Relaxed structures: P4/mmm CoPt(100) on P42/mnm SnO2(100)

3 cells of CoPt(100) on 2 of SnO2(100), with [011] along [010]; the film is strained by +4.1% and −1.6% in the plane and −1.4% along its normal. The learned potential PET-MAD placed the film on the substrate, for up to three pairs of terminations. DFT then relaxed up to 6 Å on each side of the interface, with the rest of the substrate held and the rest of the film rigid, and the same atoms of each slab alone.

The interface (15 Co, 32 O, 15 Pt and 16 Sn atoms), relaxed in r2SCAN+rVV10:
78
Lattice="0 4.7519 0 -6.4097 0 0 0 0 46.08" pbc="T T F"
O -3.206 1.725 7.097
O -0.001 1.725 7.097
Sn -4.808 2.321 8.131
Sn -1.603 2.321 8.131
O -3.205 3.425 8.99
O 0 3.425 8.99
O -4.809 0.973 9.648
O -1.604 0.973 9.648
Sn -3.206 0.005 10.533
Sn -0.001 0.005 10.533
O -4.809 3.822 11.441
O -1.604 3.822 11.441
O -3.205 1.451 11.992
O 0 1.451 11.992
Sn -4.807 2.376 12.905
Sn -1.602 2.376 12.905
O -3.205 3.3 13.829
O 0 3.3 13.829
O -4.807 0.923 14.357
O -1.602 0.923 14.357
Sn -3.205 0 15.281
Sn 0 0 15.281
O -4.807 3.828 16.204
O -1.602 3.828 16.204
O -3.205 1.452 16.733
O 0 1.452 16.733
Sn -4.807 2.376 17.657
Sn -1.602 2.376 17.657
O -3.205 3.3 18.58
O 0 3.3 18.58
O -4.807 0.923 19.109
O -1.602 0.923 19.109
Sn -3.205 0 20.033
Sn 0 0 20.033
O -4.818 3.814 20.926
O -1.588 3.815 20.928
O -6.407 1.438 21.5
O -3.195 1.411 21.515
Sn -4.824 2.383 22.388
Sn -1.568 2.394 22.394
O -3.201 3.355 23.144
O -6.39 3.376 23.35
O -4.782 1.039 23.931
O -1.592 1.032 23.927
Sn -3.172 4.724 24.555
Sn -6.397 0.013 24.968
O -1.734 3.669 25.563
O -4.592 3.835 25.67
Co -2 2.869 27.226
Co -6.33 1.306 27.343
Co -4.236 4.491 27.406
Pt -2.037 0.518 28.392
Pt -4.16 2.086 28.399
Pt -6.334 3.657 28.436
Co -6.309 1.311 29.825
Co -2.046 2.897 29.765
Co -4.177 4.475 29.797
Pt -2.048 0.528 31.084
Pt -4.18 2.119 31.091
Pt -6.322 3.695 31.098
Co -6.318 1.319 32.412
Co -2.045 2.903 32.412
Co -4.182 4.487 32.412
Pt -2.045 0.527 33.73
Pt -4.182 2.111 33.73
Pt -6.318 3.695 33.73
Co -6.318 1.319 35.047
Co -2.045 2.903 35.047
Co -4.182 4.487 35.047
Pt -2.045 0.527 36.365
Pt -4.182 2.111 36.365
Pt -6.318 3.695 36.365
Co -6.318 1.319 37.683
Co -2.045 2.903 37.683
Co -4.182 4.487 37.683
Pt -2.045 0.527 39.001
Pt -4.182 2.111 39.001
Pt -6.318 3.695 39.001

The strained slab of P4/mmm CoPt(100) alone (15 Co and 15 Pt atoms), relaxed in r2SCAN+rVV10:
30
Lattice="0 4.7519 0 -6.4097 0 0 0 0 25.6" pbc="T T F"
Co -6.299 1.332 7.119
Co -2.026 2.916 7.119
Co -4.162 4.5 7.119
Pt -2.027 0.545 8.107
Pt -4.163 2.13 8.107
Pt -6.3 3.713 8.107
Co -6.294 1.329 9.558
Co -2.021 2.913 9.558
Co -4.157 4.497 9.558
Pt -2.025 0.542 10.822
Pt -4.161 2.126 10.822
Pt -6.298 3.71 10.822
Co -6.296 1.332 12.141
Co -2.023 2.916 12.141
Co -4.159 4.5 12.141
Pt -2.023 0.54 13.459
Pt -4.159 2.124 13.459
Pt -6.296 3.707 13.459
Co -6.296 1.332 14.777
Co -2.023 2.916 14.777
Co -4.159 4.5 14.777
Pt -2.023 0.54 16.095
Pt -4.159 2.124 16.095
Pt -6.296 3.707 16.095
Co -6.296 1.332 17.413
Co -2.023 2.916 17.413
Co -4.159 4.5 17.413
Pt -2.023 0.54 18.731
Pt -4.159 2.124 18.731
Pt -6.296 3.707 18.731

The interface (15 Co, 32 O, 15 Pt and 16 Sn atoms), relaxed in r2SCAN+rVV10:
78
Lattice="0 4.7519 0 -6.4097 0 0 0 0 46.08" pbc="T T F"
O -3.206 1.725 7.025
O -0.001 1.725 7.025
Sn -4.808 2.321 8.059
Sn -1.603 2.321 8.059
O -3.205 3.425 8.918
O 0 3.425 8.918
O -4.809 0.973 9.576
O -1.604 0.973 9.576
Sn -3.206 0.005 10.461
Sn -0.001 0.005 10.461
O -4.809 3.822 11.369
O -1.604 3.822 11.369
O -3.205 1.451 11.92
O 0 1.451 11.92
Sn -4.807 2.376 12.833
Sn -1.602 2.376 12.833
O -3.205 3.3 13.756
O 0 3.3 13.756
O -4.807 0.923 14.285
O -1.602 0.923 14.285
Sn -3.205 0 15.209
Sn 0 0 15.209
O -4.807 3.828 16.133
O -1.602 3.828 16.133
O -3.205 1.452 16.661
O 0 1.452 16.661
Sn -4.807 2.376 17.585
Sn -1.602 2.376 17.585
O -3.205 3.3 18.508
O 0 3.3 18.508
O -4.807 0.923 19.037
O -1.602 0.923 19.037
Sn -3.205 0 19.961
Sn 0 0 19.961
O -4.815 3.806 20.844
O -1.592 3.806 20.847
O -6.409 1.423 21.44
O -3.2 1.407 21.443
Sn -4.82 2.382 22.311
Sn -1.581 2.386 22.32
O -3.204 3.364 23.073
O -6.399 3.377 23.22
O -4.787 1.022 23.858
O -1.611 1.017 23.862
Sn -3.199 4.696 24.541
Sn -6.402 4.75 24.815
O -1.682 3.642 25.409
O -4.712 3.644 25.451
Pt -6.277 1.235 27.182
Pt -1.955 2.866 27.279
Pt -4.153 4.418 27.302
Co -1.965 0.489 28.549
Co -4.109 2.025 28.57
Co -6.276 3.647 28.619
Pt -6.225 1.268 29.886
Pt -1.978 2.807 29.887
Pt -4.081 4.445 29.895
Co -1.958 0.459 31.231
Co -4.107 2.06 31.245
Co -6.245 3.643 31.215
Pt -6.248 1.266 32.543
Pt -1.975 2.85 32.543
Pt -4.112 4.434 32.543
Co -1.975 0.474 33.861
Co -4.112 2.058 33.861
Co -6.248 3.642 33.861
Pt -6.248 1.266 35.179
Pt -1.975 2.85 35.179
Pt -4.112 4.434 35.179
Co -1.975 0.474 36.497
Co -4.112 2.058 36.497
Co -6.248 3.642 36.497
Pt -6.248 1.266 37.814
Pt -1.975 2.85 37.814
Pt -4.112 4.434 37.814
Co -1.975 0.474 39.133
Co -4.112 2.058 39.133
Co -6.248 3.642 39.133

The strained slab of P4/mmm CoPt(100) alone (15 Co and 15 Pt atoms), relaxed in r2SCAN+rVV10:
30
Lattice="0 4.7519 0 -6.4097 0 0 0 0 25.6" pbc="T T F"
Pt -6.237 1.247 6.898
Pt -1.963 2.831 6.898
Pt -4.1 4.415 6.898
Co -1.963 0.455 8.177
Co -4.1 2.039 8.177
Co -6.236 3.623 8.177
Pt -6.237 1.247 9.513
Pt -1.964 2.831 9.513
Pt -4.1 4.415 9.513
Co -1.965 0.456 10.857
Co -4.101 2.04 10.857
Co -6.238 3.624 10.857
Pt -6.238 1.248 12.141
Pt -1.965 2.832 12.141
Pt -4.101 4.416 12.141
Co -1.965 0.456 13.459
Co -4.101 2.04 13.459
Co -6.238 3.624 13.459
Pt -6.238 1.248 14.777
Pt -1.965 2.832 14.777
Pt -4.101 4.416 14.777
Co -1.965 0.456 16.095
Co -4.101 2.04 16.095
Co -6.238 3.624 16.095
Pt -6.238 1.248 17.413
Pt -1.965 2.832 17.413
Pt -4.101 4.416 17.413
Co -1.965 0.456 18.731
Co -4.101 2.04 18.731
Co -6.238 3.624 18.731
